Relaxed structures from a DFT study of an O vacancy holding one H in amorphous Ga2O3

They can include metastable forms and reference structures, such as a clean host or a free molecule. Learned potentials proposed many of the starting structures, and made any amorphous part.

A periodic cell (Ga72HO107, charge +1), relaxed in HSE06:
180
Lattice="12.8044 0 0 0 12.8044 0 0 0 12.8044" pbc="T T T"
Ga 0.452 2.965 0.02
O 8.532 9.373 0.056
O 0.132 11.749 0.121
Ga 8.089 1.976 0.241
O 10.272 12.165 0.244
O 6.328 1.4 0.263
Ga 2.909 7.646 0.295
O 11.525 2.139 0.416
O 5.356 11.159 0.451
Ga 1.846 12.615 0.519
O 11.795 8.721 0.653
Ga 11.717 0.32 0.818
O 3.724 2.47 0.824
O 4.354 6.393 0.827
Ga 8.761 11.138 0.778
Ga 12.556 7.067 1.016
Ga 9.953 8.606 1.011
O 4.02 8.926 1.116
Ga 7.335 5.032 1.178
O 2.451 10.96 1.283
O 1.507 7.322 1.424
Ga 5.359 2.284 1.625
O 0.981 3.362 1.769
O 6.891 6.702 1.759
O 8.529 1.716 2.024
O 5.949 4.044 1.972
Ga 5.138 7.642 1.995
O 2.015 0.685 2.144
O 7.474 11.764 2.055
O 9.725 10.178 2.162
Ga 5.937 10.764 2.163
O 11.816 5.827 2.284
O 8.88 4.689 2.409
Ga 2.455 2.45 2.521
O 12.134 0.294 2.631
O 9.518 7.598 2.616
O 6.374 9.033 2.592
Ga 0.402 4.7 2.82
Ga 7.724 7.816 2.92
O 5.75 1.171 3.031
Ga 2.968 10.587 2.952
Ga 10.142 5.921 3.052
Ga 7.603 0.471 3.202
Ga 9.035 3.047 3.198
Ga 4.739 4.86 3.199
Ga 1.574 7.71 3.285
O 4.611 11.376 3.316
O 3.554 3.566 3.372
O 12.709 8.372 3.435
O 1.625 5.89 3.567
O 4.726 6.698 3.622
Ga 0.952 0.267 3.707
O 2.972 8.858 3.694
O 9.396 12.612 3.816
Ga 9.582 10.767 3.856
Ga 10.977 0.713 4.01
O 1.795 11.436 4.135
O 10.505 2.499 4.21
O 1.853 1.729 4.415
O 0.202 3.922 4.432
Ga 5.007 0.008 4.498
O 7.817 2.41 4.512
O 7.456 7.291 4.673
O 5.803 4.454 4.778
O 10.147 5.303 4.773
O 6.819 12.494 4.753
Ga 12.193 9.163 4.923
O 12.344 0.196 5.149
O 8.256 10.18 5.079
O 10.951 10.553 5.082
Ga 3.849 8.054 5.196
Ga 6.104 2.753 5.385
Ga 1.254 5.604 5.357
Ga 11.532 3.841 5.524
Ga 6.253 6.061 5.478
O 5.473 9.288 5.487
O 4.804 1.511 5.612
O 2.058 7.275 5.74
Ga 7.214 8.798 5.73
Ga 2.108 10.887 5.867
Ga 1.595 2.679 5.956
O 10.893 8.238 6.03
Ga 8.764 2.167 6.125
O 0.715 9.583 6.096
Ga 7.749 11.753 6.145
O 3.942 11.93 6.102
O 12.412 5.559 6.21
O 2.24 4.433 6.35
Ga 9.196 5.263 6.338
O 4.85 6.871 6.333
O 8.93 0.412 6.537
O 3.188 9.465 6.543
O 9.891 3.536 6.609
O 12.641 2.763 6.696
O 7.519 5.711 6.808
Ga 12.342 12.309 6.836
Ga 10.388 9.84 6.871
Ga 4.861 10.308 6.926
O 7.172 2.749 6.973
Ga 11.613 6.905 7.057
Ga 3.984 0.691 7.232
O 1.328 11.972 7.172
Ga 1.616 8.367 7.337
O 2.6 1.909 7.382
O 6.33 11.386 7.359
O 7.64 8.337 7.468
O 8.929 10.903 7.526
O 10.172 6.006 7.797
O 11.689 10.821 7.751
O 11.245 0.594 7.884
Ga 2.579 5.18 8.018
Ga 4.62 7.347 8.102
O 12.757 7.731 8.178
Ga 12.061 2.209 8.344
O 2.837 6.979 8.296
Ga 9.549 12.643 8.288
O 5.418 0.952 8.397
O 3.952 4.015 8.491
O 5.033 9.07 8.509
Ga 7.545 6.679 8.557
Ga 6.857 2.07 8.653
O 10.109 9.075 8.728
Ga 8.223 9.518 8.851
Ga 1.821 11.312 8.873
O 3.298 12.376 8.946
H 10.053 8.157 9.024
O 1.873 9.459 8.961
O 7.962 0.578 9.07
Ga 2.369 2.701 9.095
O 5.747 6.248 9.083
Ga 6.453 12.199 9.098
O 10.751 3.09 9.243
Ga 10.044 4.733 9.183
O 0.757 1.718 9.314
O 1.481 4.395 9.278
O 8.27 5.151 9.335
Ga 5.24 4.482 9.635
Ga 11.604 10.795 9.613
O 6.981 10.498 9.821
O 8.159 7.897 9.919
O 9.988 11.675 9.9
O 6.644 3.314 9.988
Ga 12.24 7.653 10.009
O 0.417 11.77 9.986
Ga 5.524 9.416 10.326
O 1.06 6.984 10.537
Ga 2.394 8.499 10.5
Ga 3.798 0.312 10.563
O 3.406 2.144 10.571
O 5.553 12.614 10.704
Ga 0.305 0.657 10.751
O 12.067 9.441 10.763
O 11.33 0.924 10.856
O 3.881 9.9 10.91
Ga 0.874 5.144 10.992
Ga 7.879 4.497 11.076
O 9.889 4.58 11.153
Ga 10.838 2.717 11.346
O 12.461 3.652 11.279
Ga 9.679 0.002 11.369
O 4.696 4.679 11.377
O 3.482 7.235 11.357
Ga 10.756 6.254 11.506
O 9.133 1.801 11.578
O 6.056 8.218 11.619
Ga 7.904 7.821 11.795
Ga 5.159 6.487 11.918
Ga 3.511 3.393 12.045
O 7.059 5.965 11.972
O 3.081 12.243 11.993
O 8.016 12.137 12.138
O 1.921 4.235 12.217
O 1.746 9.177 12.167
O 1.141 1.284 12.274
O 12.333 5.941 12.425
Ga 0.077 9.934 12.436
Ga 6.258 12.479 12.374
O 9.539 7.103 12.594
Ga 3.649 10.467 12.683
O 7.861 3.759 12.783

A periodic cell (Ga72HO107, charge +1), relaxed in r2SCAN:
180
Lattice="12.8044 0 0 0 12.8044 0 0 0 12.8044" pbc="T T T"
O 9.376 7.049 -0.001
O 0.091 11.684 0.04
Ga 2.554 7.768 0.084
O 10.238 12.149 0.147
Ga 7.987 2.135 0.302
Ga 10.147 5.414 0.294
O 6.279 1.403 0.36
O 11.54 2.062 0.384
O 11.952 5.966 0.437
O 5.412 11.131 0.513
Ga 1.804 12.537 0.454
O 4.743 6.158 0.55
O 3.714 2.462 0.72
Ga 6.486 5.226 0.718
O 11.728 8.797 0.716
Ga 8.724 11.153 0.71
Ga 11.676 0.251 0.785
O 3.962 8.732 0.848
Ga 9.861 8.605 1.017
O 2.467 10.877 1.25
O 1.541 7.265 1.484
Ga 5.25 2.348 1.729
O 6.925 6.733 1.708
Ga 12.517 7.426 1.685
O 0.958 3.327 1.752
Ga 5.128 7.588 1.778
O 9.636 4.687 1.977
O 7.489 11.86 2.022
O 1.973 0.633 2.079
O 8.549 1.916 2.052
O 5.938 4.076 2.082
O 9.674 10.201 2.097
Ga 6.004 10.812 2.253
Ga 2.419 2.393 2.493
O 12.125 0.203 2.587
O 6.285 9.025 2.582
Ga 0.379 4.669 2.808
O 9.498 7.67 2.762
O 11.916 6.056 2.931
Ga 7.652 7.798 2.955
Ga 2.943 10.62 2.954
O 5.76 1.203 3.074
Ga 7.646 0.596 3.193
Ga 9.113 3.296 3.214
O 3.749 3.313 3.263
Ga 4.684 4.846 3.292
Ga 10.108 5.999 3.256
O 0.18 8.487 3.312
O 4.593 11.404 3.33
O 4.599 6.713 3.431
O 1.76 5.693 3.534
Ga 1.815 7.554 3.51
O 3.125 8.878 3.637
Ga 0.93 0.236 3.68
O 9.398 12.636 3.746
Ga 9.613 10.783 3.795
Ga 10.968 0.723 3.929
O 1.75 11.404 4.129
O 10.558 2.512 4.182
O 1.924 1.651 4.389
O 0.256 3.773 4.413
Ga 5.04 0.035 4.479
O 7.836 2.417 4.459
O 9.301 4.991 4.543
O 7.386 7.263 4.714
O 6.845 12.461 4.699
Ga 12.305 9.21 4.827
O 5.717 4.46 4.86
O 11.047 10.587 4.933
Ga 4.235 8.251 5.009
O 8.328 10.15 5.021
O 12.342 0.323 5.107
Ga 1.064 5.491 5.301
Ga 6.124 2.736 5.367
Ga 11.593 3.587 5.541
O 5.656 9.427 5.473
O 4.832 1.481 5.649
Ga 6.337 5.976 5.628
O 1.708 7.234 5.552
Ga 7.358 8.779 5.785
Ga 1.63 2.62 5.922
O 12.095 5.479 5.941
O 11.019 8.268 5.876
Ga 2.132 10.896 5.88
Ga 8.8 2.098 6.052
O 0.74 9.622 6.112
Ga 7.753 11.719 6.108
O 3.908 11.901 6.143
O 4.896 6.956 6.232
O 2.178 4.405 6.262
Ga 9.151 5.066 6.435
O 3.26 9.368 6.391
O 8.953 0.358 6.471
O 9.981 3.403 6.603
O 12.718 2.712 6.777
Ga 10.475 9.864 6.788
Ga 12.33 12.53 6.828
O 7.233 2.724 6.921
Ga 4.876 10.343 6.93
O 7.482 5.593 6.99
Ga 11.567 6.905 6.978
O 1.317 12.089 7.102
Ga 1.619 8.27 7.213
Ga 4.038 0.675 7.26
O 6.315 11.468 7.338
O 2.652 1.913 7.374
O 8.937 10.894 7.447
O 7.72 8.332 7.513
O 10.059 6.114 7.627
O 11.666 11.019 7.631
O 11.159 0.772 7.857
Ga 2.778 5.091 7.857
O 4.345 4.193 8.031
Ga 4.651 7.376 8.029
O 2.858 6.935 8.14
O 0.059 7.489 8.135
Ga 9.584 12.602 8.241
O 5.445 0.971 8.447
Ga 11.902 2.374 8.434
O 4.976 9.126 8.481
Ga 6.918 2.079 8.609
Ga 7.714 6.722 8.634
O 10.34 9.104 8.579
O 1.894 9.515 8.822
Ga 1.688 11.39 8.795
Ga 8.503 9.504 8.877
O 3.219 12.404 8.947
O 8.027 0.603 9.066
Ga 2.244 2.483 9.087
O 5.806 6.411 9.14
Ga 6.534 12.211 9.102
O 1.713 4.288 9.18
O 0.615 1.677 9.334
O 10.812 3.496 9.353
Ga 5.355 4.542 9.44
O 8.566 5.314 9.512
Ga 10.439 5.382 9.5
Ga 11.422 10.499 9.457
O 7.114 10.511 9.728
O 6.753 3.404 9.864
Ga 12.013 7.375 9.927
O 9.95 11.624 9.868
O 8.243 7.986 9.98
O 0.282 11.64 9.961
Ga 5.657 9.505 10.229
Ga 2.595 8.868 10.382
O 3.443 2.106 10.466
Ga 3.823 0.264 10.555
Ga 0.124 0.523 10.719
O 11.178 1.005 10.713
O 11.963 9.214 10.7
O 5.572 12.552 10.714
Ga 0.946 4.881 10.797
O 3.994 10.023 10.879
Ga 7.933 4.477 11.041
O 0.504 6.62 11.044
O 4.59 4.725 11.102
O 3.271 7.294 11.186
Ga 9.565 0.033 11.299
Ga 10.762 2.76 11.344
O 12.409 3.728 11.409
Ga 5.04 6.61 11.543
O 6.003 8.286 11.539
O 9.028 1.83 11.648
O 9.814 4.436 11.61
O 6.972 6.02 11.749
Ga 7.873 7.816 11.795
Ga 3.574 3.369 11.926
O 1.652 9.219 11.999
O 3.152 12.234 12.035
O 1.942 4.106 12.139
O 7.958 12.085 12.055
O 1.099 1.184 12.164
Ga 12.726 9.877 12.299
H 12.359 6.193 12.353
Ga 6.245 12.52 12.425
O 7.479 3.847 12.748
Ga 3.77 10.481 12.715
Ga 0.474 2.863 12.803
O 8.494 9.381 12.799

A periodic cell (Ga72HO107, charge +1), relaxed in HSE06:
180
Lattice="12.8044 0 0 0 12.8044 0 0 0 12.8044" pbc="T T T"
Ga 0.477 2.842 0.002
Ga 2.556 7.789 0.099
O 0.102 11.668 0.068
O 10.25 12.131 0.153
Ga 7.988 2.145 0.307
Ga 10.15 5.419 0.281
O 6.293 1.395 0.368
O 11.558 2.034 0.39
O 11.943 5.988 0.422
O 5.432 11.138 0.514
Ga 1.813 12.53 0.456
O 4.748 6.157 0.554
O 3.729 2.463 0.702
Ga 6.487 5.226 0.714
O 11.721 8.8 0.724
Ga 8.73 11.143 0.713
Ga 11.688 0.23 0.796
O 3.975 8.732 0.851
Ga 9.856 8.599 1.015
O 2.499 10.883 1.26
O 1.539 7.281 1.491
Ga 5.25 2.35 1.722
O 0.966 3.339 1.747
O 6.918 6.726 1.712
Ga 12.518 7.431 1.683
Ga 5.128 7.58 1.786
O 9.644 4.682 1.965
O 7.502 11.852 2.028
O 1.966 0.637 2.077
O 8.549 1.925 2.056
O 5.938 4.074 2.072
O 9.659 10.187 2.107
Ga 6.018 10.807 2.251
Ga 2.409 2.394 2.498
O 12.129 0.195 2.599
O 6.292 9.021 2.576
O 9.488 7.656 2.749
Ga 0.384 4.675 2.806
O 11.916 6.053 2.91
Ga 7.649 7.789 2.952
Ga 2.96 10.622 2.965
O 5.774 1.205 3.063
Ga 7.659 0.596 3.184
O 3.759 3.305 3.234
Ga 9.127 3.294 3.216
Ga 10.113 5.993 3.235
Ga 4.694 4.838 3.284
O 0.168 8.482 3.326
O 4.612 11.404 3.333
O 4.6 6.7 3.425
O 1.75 5.705 3.538
Ga 1.803 7.562 3.523
O 3.126 8.875 3.644
Ga 0.933 0.232 3.682
O 9.408 12.636 3.747
Ga 9.608 10.784 3.799
Ga 10.976 0.721 3.936
O 1.778 11.416 4.139
O 10.568 2.509 4.177
O 1.898 1.67 4.38
O 0.246 3.79 4.41
Ga 5.067 0.045 4.458
O 7.842 2.43 4.463
O 9.32 4.993 4.531
O 7.378 7.269 4.711
O 6.862 12.477 4.699
Ga 12.3 9.21 4.839
O 5.715 4.458 4.859
O 11.034 10.573 4.939
Ga 4.228 8.261 5.021
O 8.319 10.159 5.026
O 12.344 0.304 5.112
Ga 1.058 5.494 5.301
Ga 6.126 2.735 5.362
Ga 11.589 3.592 5.536
O 5.652 9.424 5.481
O 4.837 1.47 5.636
Ga 6.333 5.979 5.62
O 1.695 7.236 5.554
Ga 7.355 8.783 5.781
Ga 1.621 2.624 5.925
O 12.093 5.482 5.941
O 11.026 8.275 5.898
Ga 2.136 10.898 5.891
Ga 8.787 2.103 6.057
O 0.748 9.623 6.109
Ga 7.758 11.727 6.111
O 4.897 6.96 6.224
O 3.904 11.89 6.171
O 2.158 4.406 6.271
Ga 9.158 5.074 6.418
O 3.26 9.364 6.395
O 8.95 0.368 6.477
O 9.972 3.407 6.586
O 12.708 2.711 6.768
Ga 10.476 9.867 6.802
Ga 12.329 12.523 6.835
O 7.218 2.718 6.919
Ga 4.878 10.345 6.933
O 7.492 5.601 6.968
Ga 11.571 6.903 6.983
O 1.311 12.077 7.113
Ga 1.617 8.272 7.215
Ga 4.035 0.673 7.253
O 6.321 11.466 7.336
O 2.649 1.908 7.367
O 8.941 10.902 7.447
O 7.722 8.331 7.503
O 10.065 6.106 7.619
O 11.669 11.014 7.639
O 11.161 0.767 7.859
Ga 2.76 5.091 7.864
Ga 4.645 7.378 8.018
O 4.315 4.187 8.057
O 2.859 6.931 8.128
O 0.059 7.495 8.136
Ga 9.578 12.61 8.245
O 5.439 0.963 8.439
Ga 11.902 2.373 8.428
O 4.972 9.124 8.479
Ga 6.902 2.079 8.607
Ga 7.708 6.721 8.624
O 10.326 9.12 8.591
O 1.903 9.517 8.835
Ga 1.683 11.388 8.805
Ga 8.491 9.501 8.867
O 3.201 12.412 8.964
O 8.014 0.609 9.054
Ga 2.25 2.482 9.081
O 5.806 6.405 9.108
Ga 6.534 12.212 9.098
O 1.7 4.28 9.182
O 0.614 1.686 9.328
O 10.829 3.503 9.35
Ga 5.348 4.553 9.441
O 8.564 5.323 9.51
Ga 10.434 5.379 9.485
Ga 11.41 10.505 9.464
O 7.103 10.509 9.718
O 6.75 3.418 9.846
Ga 12.014 7.376 9.926
O 9.953 11.644 9.869
O 8.227 7.987 9.969
O 0.277 11.647 9.966
Ga 5.654 9.497 10.222
Ga 2.596 8.881 10.4
O 3.442 2.104 10.461
Ga 3.825 0.266 10.561
Ga 0.124 0.533 10.707
O 11.181 1.01 10.719
O 11.963 9.22 10.702
O 5.577 12.563 10.712
Ga 0.928 4.862 10.799
O 4.002 10.021 10.892
Ga 7.926 4.486 11.035
O 0.486 6.598 11.038
O 4.586 4.734 11.101
O 3.265 7.308 11.203
Ga 9.58 0.03 11.317
Ga 10.761 2.756 11.349
O 12.397 3.719 11.431
O 6.001 8.274 11.521
O 9.803 4.427 11.612
Ga 5.028 6.612 11.558
O 9.042 1.821 11.671
O 6.968 6.021 11.748
Ga 7.872 7.814 11.785
Ga 3.573 3.369 11.916
O 1.643 9.218 12.007
O 3.167 12.236 12.045
O 1.934 4.082 12.123
O 7.971 12.081 12.063
O 1.098 1.167 12.159
H 12.359 6.203 12.344
Ga 12.72 9.874 12.305
Ga 6.26 12.524 12.417
O 7.464 3.845 12.733
Ga 3.794 10.491 12.724
O 9.368 7.047 12.799
O 8.496 9.374 12.798
